Relaxed structures from a DFT study of an N vacancy near the interface of Si3N4 on the polar faces of Al0.25Ga0.75N

They can include metastable forms and reference structures, such as a clean host or a free molecule. Learned potentials proposed many of the starting structures, and made any amorphous part.

A periodic cell (Al20Ga55H21N145Si50, charge -1), relaxed in r2SCAN:
291
Lattice="11.4786 0 0 -0.4415 11.4701 0 -0.3003 -0.2072 23.7841" pbc="T T T"
H 7.357 10.266 0.027
N 10.211 1.17 0.478
N 0.053 6.595 0.526
N 3.864 2.648 0.749
N 9.194 4.38 0.673
N 7.015 1.958 0.782
N 0.774 3.479 0.805
N 6.112 5.008 0.789
N 2.132 8.871 0.843
N 10.572 9.655 0.818
N 4.295 11.081 0.785
N 3.121 5.775 0.943
N 8.314 7.348 0.923
N 5.25 8.029 0.915
N 1.641 0.389 0.955
N 7.482 10.401 1.018
Ga 8.764 2.471 1.228
Al 0.414 1.652 1.344
Ga 1.807 7.024 1.343
Ga 10.153 7.827 1.316
Al 9.264 10.947 1.314
Ga 6.533 0.254 1.391
Ga 3.364 0.882 1.426
Ga 5.691 3.155 1.361
Ga 2.617 4.042 1.388
Ga 10.981 4.836 1.372
Ga 7.859 5.547 1.442
Al 4.78 6.253 1.44
Al 0.852 10.158 1.406
Ga 6.994 8.61 1.539
Ga 3.904 9.321 1.487
N 8.802 2.498 3.247
N 9.239 10.921 3.234
N 0.365 1.739 3.264
N 5.668 3.302 3.337
N 10.98 4.824 3.292
N 10.113 7.824 3.284
N 0.867 10.057 3.323
N 6.535 0.189 3.355
N 3.496 0.942 3.38
N 2.592 4.03 3.362
N 7.84 5.529 3.368
N 4.836 6.315 3.366
N 1.745 7.093 3.356
N 3.905 9.307 3.42
N 6.957 8.597 3.452
Ga 1.691 0.429 3.903
Ga 10.106 1.228 3.934
Ga 7.004 1.997 3.907
Ga 0.824 3.502 3.941
Ga 9.218 4.269 3.938
Al 3.05 5.806 3.89
Ga 10.555 9.63 3.922
Ga 3.912 2.739 3.972
Al 6.097 5.037 3.955
Ga -0.02 6.589 3.971
Ga 8.343 7.327 3.966
Al 5.223 8.065 4.005
Al 2.146 8.837 3.982
Ga 7.461 10.422 3.956
Ga 4.352 11.132 4.019
N 6.112 5.032 5.846
N 3.002 5.831 5.83
N 1.697 0.451 5.884
N 10.102 1.219 5.891
N 6.992 1.949 5.889
N 3.9 2.743 5.92
N 0.782 3.536 5.905
N 9.26 4.291 5.893
N -0.026 6.548 5.93
N 8.341 7.351 5.907
N 5.195 8.121 5.888
N 2.168 8.842 5.889
N 10.539 9.641 5.877
N 7.426 10.448 5.914
N 4.374 11.122 5.977
Al 6.551 0.207 6.521
Ga 0.39 1.731 6.546
Ga 8.764 2.491 6.502
Ga 5.674 3.25 6.521
Ga 2.575 4.043 6.51
Al 10.99 4.793 6.51
Ga 7.878 5.548 6.484
Ga 4.777 6.309 6.501
Al 1.726 7.085 6.476
Ga 10.119 7.863 6.523
Ga 6.981 8.636 6.494
Al 3.896 9.359 6.512
Ga 0.836 10.136 6.538
Ga 9.215 10.907 6.535
Ga 3.457 0.956 6.551
N 6.537 0.217 8.428
N 8.758 2.502 8.448
N 10.993 4.79 8.409
N 7.827 5.553 8.423
N 1.726 7.096 8.37
N 6.946 8.627 8.441
N 3.92 9.331 8.405
N 3.422 1.001 8.518
N 0.418 1.7 8.521
N 5.632 3.284 8.483
N 2.611 4.006 8.475
N 4.827 6.315 8.466
N 10.107 7.909 8.467
N 0.846 10.19 8.515
N 9.213 10.913 8.49
Ga 9.2 4.314 9.021
Al 6.107 5.033 9.041
Ga -0.037 6.603 9.021
Ga 8.314 7.36 9.007
Al 5.221 8.093 9.018
Ga 10.088 1.235 9.104
Ga 6.98 1.999 9.087
Al 3.898 2.757 9.095
Ga 0.841 3.517 9.125
Ga 3.02 5.816 9.08
Ga 2.152 8.858 9.108
Ga 7.427 10.41 9.08
Ga 4.31 11.136 9.061
Al 1.717 0.452 9.161
Ga 10.56 9.693 9.186
N 9.19 4.325 10.945
N 6.124 5.011 10.936
N -0.02 6.651 10.945
N 8.337 7.391 10.916
N 5.205 8.101 10.905
N 3.898 2.773 10.995
N 2.959 5.853 11.026
N 7.425 10.422 11.044
N 4.261 11.059 11.003
N 1.68 0.458 11.083
N 10.064 1.302 11.05
N 7.035 1.992 11.06
N 0.811 3.501 11.125
N 2.173 8.817 11.079
N 10.554 9.762 11.207
Ga 10.963 4.877 11.526
Ga 4.779 6.289 11.541
Ga 6.46 0.179 11.596
Al 0.349 1.711 11.649
Al 8.784 2.59 11.573
Ga 5.664 3.24 11.63
Ga 7.854 5.633 11.581
Ga 10.091 7.908 11.602
Ga 6.977 8.606 11.559
Al 3.922 9.279 11.604
Ga 3.466 0.976 11.708
Al 1.665 7.082 11.679
Ga 2.596 4.068 11.773
Ga 9.126 11.032 11.76
Ga 0.938 10.127 11.88
H 0.237 1.508 13.228
H 3.666 1.125 13.279
N 6.09 0.043 13.43
N 8.948 2.963 13.376
N 10.784 5.225 13.45
N 4.998 6.148 13.432
N 6.967 8.309 13.447
N 8.064 5.793 13.497
N 1.38 7.177 13.548
N 9.975 7.84 13.495
N 2.926 4.316 13.642
N 4.043 8.722 13.554
N 5.563 3.175 13.728
N 9.021 0.005 13.805
N 1.56 9.854 13.835
H 6.533 3.441 13.94
H -0.028 4.557 13.875
Si 9.139 4.587 13.93
H 4.242 9.657 13.949
Si 8.379 7.443 14.017
Si 5.473 7.653 14.044
Si -0.228 6.867 14.121
Si 4.525 4.705 14.192
H 0.437 2.667 14.295
Si 2.369 8.365 14.33
H 9.322 10.985 14.361
Si 5.623 1.379 14.467
Si 6.952 11.205 14.498
Si 8.851 1.738 14.558
N 0.539 3.412 14.996
N 7.276 1.414 15.14
Si 2.157 3.933 15.115
Si 0.901 10.623 15.146
N 1.539 0.827 15.411
N 9.186 4.335 15.594
N 10.675 10.677 15.555
N 3.365 2.782 15.687
N 8.443 7.899 15.721
N 4.669 0.514 15.779
N 10.102 1.853 15.756
N 5.665 7.701 15.753
N 6.572 10.22 15.813
N 4.661 4.918 15.907
N -0.406 6.823 15.868
Si 10.601 3.476 16.025
N 2.791 8.062 16.015
Si -0.094 0.837 16.154
Si 3.044 1.223 16.15
H 9.02 5.123 16.207
N 1.916 5.275 16.251
Si 7.011 8.626 16.319
H 6.545 2.247 16.814
Si 4.55 3.423 16.787
Si 9.791 7.63 16.759
Si 4.351 7.962 16.76
N 1.273 10.031 16.789
Si 5.242 10.899 16.812
Si 3.412 5.437 17.05
Si 0.466 5.775 17.011
Si -0.375 10.237 17.186
N 4.206 9.612 17.403
N 5.815 2.557 17.461
N 11.046 4.231 17.462
Si 2.486 9.17 17.51
H 6.807 6.068 17.666
N 2.7 1.381 17.814
N 10.278 8.954 17.811
N -0.132 0.369 17.873
N 9.388 6.472 17.94
N 3.511 4.031 18.032
N 4.034 6.73 17.959
N 7.018 8.801 18.026
N 6.75 0.146 18.096
H 2.209 0.617 18.258
N 0.582 6.774 18.438
Si 7.912 6.035 18.637
Si 2.691 2.775 18.82
Si 7.326 10.397 18.784
Si 5.867 1.471 18.892
Si 10.039 3.905 18.904
H 8.617 2.188 19.034
N 9.63 2.233 19.005
N 8.345 4.478 19.203
Si 10.549 6.542 19.237
Si 10.373 0.713 19.288
N 2.118 8.819 19.251
N 8.968 10.716 19.357
Si 10.094 9.329 19.527
Si 6.438 8.165 19.614
Si 4.242 6.256 19.683
N 1.225 2.995 19.755
Si 1.585 7.241 19.809
N 10.914 4.998 19.921
N 5.4 4.941 20.034
N 2.532 5.818 20.108
N 7.462 6.883 20.091
N 3.661 2.412 20.152
N 6.386 2.571 20.169
N 4.848 7.845 20.202
N 9.865 7.794 20.186
N 6.642 9.764 20.195
N 2.313 0.255 20.277
Si 4.103 0.644 20.346
Si 7.078 4.143 20.294
Si 1.093 4.61 20.443
N -0.027 9.884 20.482
Si 1.737 10.032 20.532
Si 4.869 3.406 20.625
Si 4.466 9.555 20.771
Si 1.249 1.526 20.852
N 11.053 0.904 20.992
H -0.38 10.715 20.981
Si 8.658 7.371 21.33
N 0.675 7.322 21.402
H 0.164 8.207 21.388
N 2.906 9.642 21.848
Si 7.16 10.043 21.793
N 8.351 0.24 22.036
N 7.354 4.338 22.038
N 4.219 0.861 22.166
N 0.765 4.778 22.163
N 9.541 6.01 22.211
N 8.136 8.705 22.221
N 4.571 3.626 22.301
N 5.43 9.997 22.297
H 7.577 0.814 22.397
Si 9.823 1.21 22.357
N 1.71 2.236 22.358
N 10.107 2.992 22.365
H 5.476 6.131 22.429
Si -0.17 6.199 22.481
Si 8.968 4.379 22.677
Si 3.496 2.311 22.771
Si 5.785 4.741 22.821
Si 3.974 10.765 22.812
Si 0.397 3.28 22.857
H 1.954 8.704 23.602
H 10.225 9.433 23.577
H 7.948 7.318 23.696
H 4.981 7.912 23.679

A periodic cell (Al20Ga55H21N145Si50, charge +3), relaxed in r2SCAN:
291
Lattice="11.4786 0 0 -0.4415 11.4701 0 -0.3003 -0.2072 23.7841" pbc="T T T"
H 7.236 10.319 0.096
N 10.198 1.153 0.439
N 6.75 1.65 0.548
N 0.055 6.607 0.53
N 9.138 4.339 0.661
N 6.064 4.933 0.748
N 3.791 2.709 0.832
N 0.739 3.509 0.839
N 2.166 8.902 0.821
N 10.596 9.641 0.822
N 1.656 0.4 0.935
N 3.103 5.789 0.898
N 8.317 7.303 0.909
N 5.269 8.019 0.904
N 4.445 11.177 0.931
Ga 8.72 2.396 1.14
N 7.521 10.36 1.065
Ga 10.156 7.822 1.343
Al 9.297 10.907 1.347
Al 0.422 1.659 1.36
Ga 5.628 3.104 1.388
Ga 10.937 4.843 1.408
Ga 7.816 5.512 1.446
Ga 1.811 7.044 1.377
Ga 3.944 9.363 1.447
Al 0.866 10.171 1.421
Ga 3.359 0.876 1.496
Ga 2.557 4.11 1.481
Al 4.75 6.241 1.459
Ga 7.021 8.56 1.572
Ga 6.637 0.12 1.766
N 8.725 2.451 3.142
N 9.242 10.898 3.249
N 0.344 1.732 3.263
N 5.672 3.26 3.317
N 10.948 4.814 3.305
N 10.103 7.812 3.289
N 0.872 10.058 3.322
N 3.482 0.937 3.42
N 2.572 4.04 3.408
N 7.811 5.507 3.353
N 4.818 6.298 3.363
N 1.738 7.09 3.359
N 3.91 9.309 3.389
N 6.958 8.575 3.467
N 6.569 0.172 3.588
Ga 10.084 1.212 3.934
Ga 9.183 4.24 3.925
Ga 1.669 0.423 3.954
Ga 6.998 2.011 4.026
Ga 3.89 2.733 4.014
Ga 0.796 3.493 3.978
Al 6.077 5.023 3.97
Al 3.035 5.811 3.95
Ga -0.033 6.582 3.996
Ga 8.34 7.297 3.994
Al 5.213 8.056 4.02
Al 2.149 8.836 3.995
Ga 10.57 9.613 3.951
Ga 7.514 10.357 4.071
Ga 4.311 11.107 4.095
N 6.094 5.015 5.848
N 1.682 0.445 5.909
N 10.08 1.213 5.881
N 3.892 2.738 5.941
N 0.767 3.524 5.92
N 9.241 4.263 5.87
N 2.991 5.827 5.857
N -0.036 6.538 5.936
N 8.333 7.328 5.916
N 5.185 8.112 5.894
N 2.164 8.835 5.894
N 10.539 9.63 5.891
N 6.983 1.953 5.95
N 7.434 10.418 5.983
N 4.354 11.11 6.022
Ga 8.763 2.483 6.547
Ga 2.558 4.037 6.539
Al 10.971 4.783 6.519
Ga 7.865 5.527 6.497
Ga 4.768 6.303 6.527
Al 1.712 7.081 6.5
Ga 10.108 7.852 6.544
Ga 6.971 8.603 6.535
Al 3.886 9.342 6.549
Al 6.543 0.189 6.559
Ga 3.44 0.953 6.592
Ga 0.371 1.722 6.571
Ga 5.655 3.251 6.573
Ga 0.832 10.125 6.569
Ga 9.224 10.899 6.573
N 10.975 4.781 8.412
N 7.816 5.541 8.428
N 1.712 7.087 8.384
N 3.913 9.318 8.431
N 6.527 0.204 8.454
N 3.411 0.997 8.549
N 0.405 1.69 8.538
N 8.749 2.491 8.476
N 5.618 3.276 8.516
N 2.597 3.997 8.491
N 4.818 6.307 8.479
N 10.095 7.901 8.479
N 6.937 8.608 8.465
N 0.84 10.185 8.538
N 9.211 10.908 8.512
Ga 9.187 4.306 9.037
Ga -0.053 6.593 9.031
Ga 8.307 7.346 9.027
Al 5.213 8.082 9.042
Ga 10.08 1.227 9.133
Ga 6.968 1.985 9.114
Al 3.884 2.755 9.121
Ga 0.824 3.511 9.136
Al 6.098 5.028 9.059
Ga 3.008 5.808 9.09
Ga 2.143 8.845 9.121
Ga 7.422 10.396 9.091
Ga 4.3 11.125 9.077
Al 1.707 0.449 9.186
Ga 10.552 9.681 9.201
N 6.114 5.01 10.947
N 8.329 7.385 10.936
N 5.201 8.096 10.924
N 3.886 2.772 11.027
N 9.172 4.318 10.955
N 2.951 5.842 11.035
N -0.038 6.642 10.953
N 7.421 10.409 11.048
N 4.25 11.052 11.024
N 1.686 0.464 11.132
N 10.056 1.296 11.074
N 7.017 1.973 11.085
N 0.797 3.498 11.134
N 2.166 8.802 11.084
N 10.547 9.755 11.22
Ga 10.943 4.867 11.521
Ga 4.769 6.286 11.54
Ga 6.461 0.152 11.606
Al 8.765 2.583 11.578
Ga 5.663 3.247 11.638
Ga 7.841 5.628 11.586
Ga 10.081 7.903 11.613
Ga 6.972 8.603 11.571
Al 3.912 9.267 11.607
Ga 3.485 0.978 11.687
Al 0.334 1.718 11.671
Al 1.651 7.066 11.667
Ga 2.574 4.068 11.779
Ga 9.114 11.024 11.758
Ga 0.929 10.111 11.858
H 3.926 1.204 13.337
H 0.202 1.549 13.253
N 6.056 -0.061 13.438
N 8.898 2.969 13.379
N 10.759 5.204 13.448
N 4.984 6.155 13.438
N 8.038 5.797 13.507
N 1.372 7.144 13.543
N 9.969 7.829 13.517
N 6.961 8.332 13.476
N 4.035 8.707 13.561
N 5.541 3.192 13.72
N 2.907 4.309 13.661
N 8.961 0.012 13.814
N 1.571 9.832 13.802
H -0.05 4.54 13.861
Si 9.106 4.584 13.928
H 4.227 9.654 13.932
H 6.511 3.429 13.958
Si 8.365 7.437 14.015
Si 5.469 7.653 14.04
Si -0.237 6.835 14.102
Si 4.513 4.71 14.171
H 0.417 2.697 14.273
Si 2.368 8.33 14.289
Si 5.485 1.327 14.351
H 9.275 10.997 14.351
Si 8.771 1.737 14.536
Si 6.908 11.202 14.522
N 0.528 3.398 15.023
N 7.18 1.413 15.112
Si 2.151 3.915 15.127
Si 0.862 10.615 15.063
N 1.495 0.82 15.35
N 10.63 10.675 15.478
N 9.16 4.338 15.6
N 10.034 1.848 15.737
N 3.364 2.749 15.696
N 8.425 7.878 15.74
N 4.605 0.483 15.781
N 5.67 7.7 15.763
N 4.652 4.918 15.905
N -0.397 6.763 15.861
N 6.574 10.264 15.918
Si 10.561 3.458 16.006
N 2.791 7.987 15.994
Si -0.149 0.835 16.057
Si 2.991 1.184 16.107
H 9.009 5.138 16.197
N 1.946 5.202 16.339
Si 7.003 8.632 16.321
H 6.606 2.213 16.636
Si 4.6 3.404 16.7
Si 9.798 7.578 16.715
N 1.225 10.01 16.698
Si 4.356 7.912 16.764
Si 5.134 10.876 16.793
Si 0.468 5.717 17.003
Si 3.45 5.374 17.108
Si -0.42 10.22 17.088
N 5.945 2.618 17.337
Si 2.444 9.11 17.336
N 4.162 9.567 17.387
N 11.037 4.171 17.464
H 6.805 6.075 17.703
N 10.246 8.935 17.73
N -0.175 0.349 17.817
N 2.569 1.26 17.772
N 9.41 6.45 17.939
H 1.725 0.741 17.997
N 4.097 6.684 18.01
N 3.64 3.921 18.075
N 6.967 8.813 18.066
N 6.478 0.145 18.265
N 0.58 6.707 18.428
Si 7.95 6.02 18.627
Si 5.989 1.725 18.781
Si 2.833 2.606 18.758
Si 7.206 10.415 18.793
Si 10.05 3.881 18.882
N 9.594 2.215 18.991
N 2.037 8.764 19.038
Si 10.323 0.685 19.225
N 8.39 4.494 19.242
Si 10.57 6.478 19.232
N 8.873 10.693 19.307
Si 10.054 9.295 19.4
H 8.693 2.226 19.464
Si 6.483 8.097 19.602
N 4.263 1.901 19.706
Si 4.258 6.227 19.724
Si 1.575 7.249 19.743
N 1.586 3.024 19.89
N 10.98 4.927 19.924
N 5.424 4.861 20.05
Si 1.727 10.155 20.025
N 2.559 5.852 20.114
N 7.512 6.864 20.113
N 6.58 2.554 20.191
N 9.923 7.788 20.16
N -0.003 9.964 20.188
Si 7.129 4.208 20.328
N 4.913 7.818 20.327
N 6.545 9.743 20.269
N 2.129 0.381 20.406
Si 1.195 4.649 20.459
N 3.508 10.328 20.548
Si 4.983 3.263 20.591
Si 3.769 0.529 20.784
H -0.33 10.71 20.814
Si 1.117 1.629 20.914
N 10.995 0.951 20.97
Si 4.905 9.494 20.953
Si 8.736 7.394 21.324
H 0.186 8.251 21.347
N 0.736 7.396 21.399
H 7.647 0.981 21.704
Si 7.362 10.158 21.802
N 8.418 0.344 21.92
N 7.329 4.37 22.061
N 4.469 3.59 22.193
N 0.809 4.827 22.172
N 9.566 6.032 22.201
N 8.263 8.792 22.162
N 4.157 0.984 22.363
Si 9.856 1.272 22.359
N 1.648 2.274 22.423
N 10.116 3.047 22.369
H 5.372 6.118 22.414
N 5.633 10.353 22.382
Si -0.13 6.242 22.499
Si 8.96 4.415 22.692
Si 5.717 4.736 22.787
Si 3.354 2.433 22.915
Si 0.369 3.368 22.91
Si 5.334 0.179 23.304
H 1.886 8.665 23.583
H 10.244 9.421 23.583
H 7.955 7.238 23.685
H 5.02 7.826 23.669

A periodic cell (Al20Ga55H21N145Si50, net moment 1 μB), relaxed in r2SCAN:
291
Lattice="11.4786 0 0 -0.4415 11.4701 0 -0.3003 -0.2072 23.7841" pbc="T T T"
H 7.329 10.279 0.028
N 10.209 1.171 0.473
N 0.057 6.601 0.532
N 9.195 4.382 0.674
N 7.012 1.959 0.772
N 3.862 2.659 0.769
N 0.775 3.482 0.813
N 6.115 5.01 0.789
N 2.135 8.876 0.839
N 10.572 9.657 0.818
N 4.296 11.089 0.77
N 1.642 0.392 0.938
N 3.123 5.78 0.934
N 8.317 7.35 0.922
N 5.253 8.03 0.918
N 7.481 10.404 1.017
Ga 8.759 2.476 1.238
Al 0.415 1.653 1.349
Ga 10.155 7.832 1.326
Al 9.263 10.947 1.319
Ga 6.54 0.261 1.409
Ga 3.36 0.884 1.436
Ga 5.698 3.159 1.379
Ga 2.613 4.056 1.409
Ga 10.98 4.839 1.383
Ga 1.81 7.025 1.359
Al 0.851 10.164 1.409
Ga 7.862 5.551 1.451
Al 4.779 6.254 1.45
Ga 6.998 8.612 1.547
Ga 3.908 9.326 1.486
N 8.801 2.5 3.248
N 9.239 10.923 3.235
N 0.366 1.739 3.264
N 5.67 3.304 3.343
N 10.981 4.827 3.297
N 10.114 7.826 3.288
N 0.869 10.062 3.321
N 6.535 0.193 3.361
N 3.495 0.944 3.381
N 2.592 4.035 3.372
N 7.841 5.532 3.371
N 4.835 6.316 3.37
N 1.748 7.096 3.36
N 3.907 9.312 3.414
N 6.958 8.599 3.454
Ga 1.691 0.431 3.916
Ga 10.107 1.229 3.94
Ga 7.006 2 3.922
Ga 9.218 4.271 3.946
Al 3.051 5.81 3.907
Ga 10.557 9.634 3.928
Ga 3.913 2.741 3.981
Ga 0.823 3.503 3.951
Al 6.098 5.041 3.965
Ga -0.02 6.592 3.98
Ga 8.344 7.329 3.975
Al 5.223 8.067 4.01
Al 2.147 8.841 3.987
Ga 7.463 10.423 3.965
Ga 4.351 11.134 4.027
N 3.003 5.834 5.838
N 1.698 0.453 5.89
N 10.102 1.221 5.893
N 6.993 1.951 5.896
N 3.901 2.744 5.925
N 0.783 3.537 5.91
N 9.26 4.292 5.898
N 6.112 5.034 5.852
N -0.025 6.55 5.934
N 8.342 7.353 5.912
N 5.195 8.124 5.89
N 2.169 8.845 5.891
N 10.541 9.644 5.88
N 7.427 10.45 5.918
N 4.374 11.124 5.981
Al 6.552 0.208 6.528
Ga 8.766 2.493 6.51
Ga 5.675 3.252 6.529
Ga 2.575 4.045 6.517
Al 10.99 4.795 6.516
Ga 7.879 5.55 6.492
Ga 4.778 6.312 6.509
Al 1.726 7.088 6.483
Ga 10.12 7.866 6.529
Ga 6.981 8.638 6.5
Al 3.897 9.361 6.519
Ga 0.837 10.138 6.545
Ga 9.216 10.91 6.54
Ga 3.458 0.958 6.559
Ga 0.39 1.733 6.553
N 6.538 0.217 8.434
N 10.993 4.791 8.415
N 7.828 5.554 8.429
N 1.726 7.098 8.375
N 6.946 8.628 8.445
N 3.921 9.332 8.411
N 3.423 1.002 8.523
N 0.418 1.701 8.527
N 8.759 2.503 8.454
N 5.633 3.285 8.489
N 2.611 4.007 8.48
N 4.828 6.317 8.471
N 10.107 7.911 8.472
N 0.847 10.192 8.52
N 9.213 10.915 8.494
Ga 9.2 4.314 9.027
Al 6.108 5.035 9.045
Ga -0.038 6.604 9.025
Ga 8.315 7.362 9.012
Al 5.222 8.095 9.023
Ga 10.088 1.237 9.11
Ga 6.981 1.999 9.092
Al 3.899 2.758 9.098
Ga 0.841 3.518 9.129
Ga 3.02 5.817 9.083
Ga 2.153 8.859 9.111
Ga 7.428 10.411 9.083
Ga 4.311 11.137 9.065
Al 1.719 0.455 9.167
Ga 10.56 9.694 9.188
N 6.124 5.012 10.941
N 8.337 7.392 10.922
N 5.206 8.102 10.911
N 3.899 2.773 10.999
N 9.189 4.324 10.952
N 2.959 5.854 11.03
N -0.022 6.652 10.95
N 7.426 10.422 11.048
N 4.262 11.06 11.009
N 1.685 0.461 11.093
N 10.066 1.303 11.057
N 7.036 1.99 11.067
N 0.811 3.502 11.13
N 2.173 8.817 11.083
N 10.555 9.763 11.211
Ga 10.962 4.877 11.527
Ga 4.779 6.289 11.542
Ga 6.462 0.177 11.598
Al 8.784 2.59 11.58
Ga 5.665 3.241 11.627
Ga 7.854 5.633 11.583
Ga 10.091 7.91 11.604
Ga 6.978 8.608 11.562
Al 3.922 9.279 11.604
Ga 3.472 0.978 11.71
Al 0.35 1.713 11.655
Al 1.664 7.082 11.679
Ga 2.596 4.068 11.769
Ga 9.127 11.033 11.757
Ga 0.938 10.129 11.875
H 0.236 1.509 13.234
H 3.71 1.139 13.289
N 6.088 0.031 13.434
N 8.94 2.962 13.386
N 4.997 6.146 13.437
N 10.78 5.225 13.453
N 8.06 5.794 13.502
N 9.974 7.841 13.499
N 6.966 8.315 13.456
N 2.929 4.309 13.641
N 1.38 7.175 13.551
N 4.042 8.72 13.558
N 5.561 3.172 13.729
N 9.01 0.012 13.817
N 1.562 9.855 13.836
H 6.531 3.433 13.945
H -0.031 4.556 13.873
Si 9.135 4.587 13.933
H 4.242 9.657 13.947
Si 8.377 7.442 14.015
Si 5.473 7.652 14.043
Si -0.23 6.866 14.118
Si 4.528 4.7 14.188
H 0.43 2.66 14.291
Si 2.369 8.365 14.324
H 9.312 10.989 14.366
Si 5.603 1.373 14.451
Si 6.945 11.206 14.506
Si 8.836 1.74 14.567
N 0.535 3.404 14.994
Si 2.151 3.929 15.105
Si 0.89 10.622 15.139
N 7.256 1.415 15.153
N 1.523 0.824 15.418
N 9.186 4.337 15.6
N 10.663 10.67 15.552
N 3.356 2.777 15.693
N 8.441 7.894 15.726
N 4.654 0.507 15.782
N 10.086 1.851 15.775
N 5.667 7.701 15.757
N 6.573 10.226 15.834
N 4.665 4.91 15.909
N -0.406 6.821 15.869
Si 10.601 3.474 16.023
N 2.795 8.06 16.016
Si 3.03 1.218 16.148
Si -0.111 0.828 16.159
H 9.029 5.129 16.209
N 1.914 5.277 16.237
Si 7.012 8.624 16.316
H 6.485 2.196 16.818
Si 4.533 3.421 16.791
Si 9.787 7.617 16.754
Si 4.355 7.96 16.762
N 1.265 10.026 16.783
Si 5.223 10.893 16.804
Si 3.408 5.445 17.032
Si 0.467 5.771 17.003
Si -0.383 10.221 17.176
N 4.205 9.607 17.418
N 5.779 2.529 17.485
N 11.053 4.225 17.463
Si 2.481 9.161 17.486
H 6.804 6.063 17.673
N 2.681 1.378 17.817
N 10.271 8.942 17.809
N -0.149 0.341 17.881
N 9.39 6.458 17.94
N 3.493 4.045 18.029
N 4.037 6.725 17.96
N 7.014 8.793 18.033
N 6.714 0.138 18.127
H 2.142 0.631 18.233
N 0.589 6.763 18.439
Si 7.92 6.006 18.632
H 8.677 2.157 18.662
Si 2.659 2.79 18.794
Si 7.295 10.382 18.799
Si 5.875 1.472 18.913
Si 10.05 3.891 18.907
N 9.628 2.216 19.01
N 8.342 4.444 19.186
Si 10.554 6.53 19.23
N 2.126 8.815 19.23
Si 10.355 0.695 19.294
N 8.937 10.694 19.374
Si 10.089 9.315 19.516
Si 6.467 8.121 19.597
Si 4.24 6.215 19.666
N 1.218 2.995 19.763
Si 1.591 7.237 19.804
N 10.911 4.989 19.926
N 5.417 4.925 20.018
N 3.668 2.446 20.109
N 2.536 5.811 20.113
N 7.489 6.86 20.092
N 6.371 2.542 20.199
N 4.877 7.789 20.21
N 9.886 7.783 20.185
N 6.578 9.737 20.211
N 2.3 0.269 20.294
Si 7.097 4.105 20.297
Si 4.025 0.753 20.396
Si 1.089 4.613 20.453
N -0.021 9.89 20.455
Si 1.735 10.033 20.474
Si 4.872 3.421 20.633
Si 1.218 1.537 20.861
Si 4.593 9.417 20.858
N 11.04 0.902 20.991
H -0.375 10.709 20.971
Si 8.683 7.357 21.329
N 0.695 7.331 21.41
H 0.168 8.205 21.383
N 3.006 9.694 21.726
Si 7.205 10.049 21.792
N 8.352 0.24 22.034
N 7.361 4.322 22.036
N 4.207 0.894 22.175
N 0.769 4.784 22.169
N 9.55 6.008 22.214
N 8.168 8.711 22.193
N 4.557 3.641 22.3
N 5.466 10.003 22.324
H 7.575 0.803 22.407
Si 9.821 1.215 22.372
N 1.711 2.247 22.357
N 10.115 2.995 22.366
H 5.497 6.129 22.418
Si -0.16 6.206 22.496
Si 8.974 4.377 22.683
Si 3.483 2.342 22.81
Si 5.793 4.741 22.828
Si 4.011 10.802 22.806
Si 0.397 3.29 22.87
H 1.928 8.676 23.601
H 10.224 9.434 23.578
H 7.953 7.304 23.696
H 4.99 7.893 23.683
